Relaxed crystal structures

LiCa2CuN2 (P42/mnm), relaxed in r2SCAN:
{"group": "P4_2/mnm", "cell": {"a": 5.262, "c": 6.592}, "sites": [["Li", "2a", 0, 0, 0], ["Ca", "4d", 0, 0.5, 0.25], ["Cu", "2b", 0, 0, 0.5], ["N", "4f", 0.2524, 0.2524, 0]]}

Ca2VN3 (C2/c), relaxed in r2SCAN:
{"group": "C2/c", "cell": {"a": 5.579, "b": 10.386, "c": 11.581, "beta": 92.18}, "sites": [["Ca", "8f", 0.2287, 0.1127, 0.4229], ["Ca", "8f", 0.2409, 0.2029, 0.8526], ["V", "8f", 0.2338, 0.4999, 0.8378], ["N", "4e", 0, 0.0061, 0.25], ["N", "4e", 0, 0.5879, 0.25], ["N", "8f", 0.1777, 0.3371, 0.371], ["N", "8f", 0.2163, 0.0924, 0.0381]]}

Ca5Au2N4 (P4/ncc), relaxed in r2SCAN:
{"group": "P4/ncc", "origin": 2, "cell": {"a": 7.946, "c": 13.075}, "sites": [["Ca", "4c", 0.25, 0.25, 0.1325], ["Ca", "16g", 0.0767, 0.6338, 0.0855], ["Au", "8f", 0.092, 0.908, 0.25], ["N", "16g", 0.0505, 0.6382, 0.9045]]}
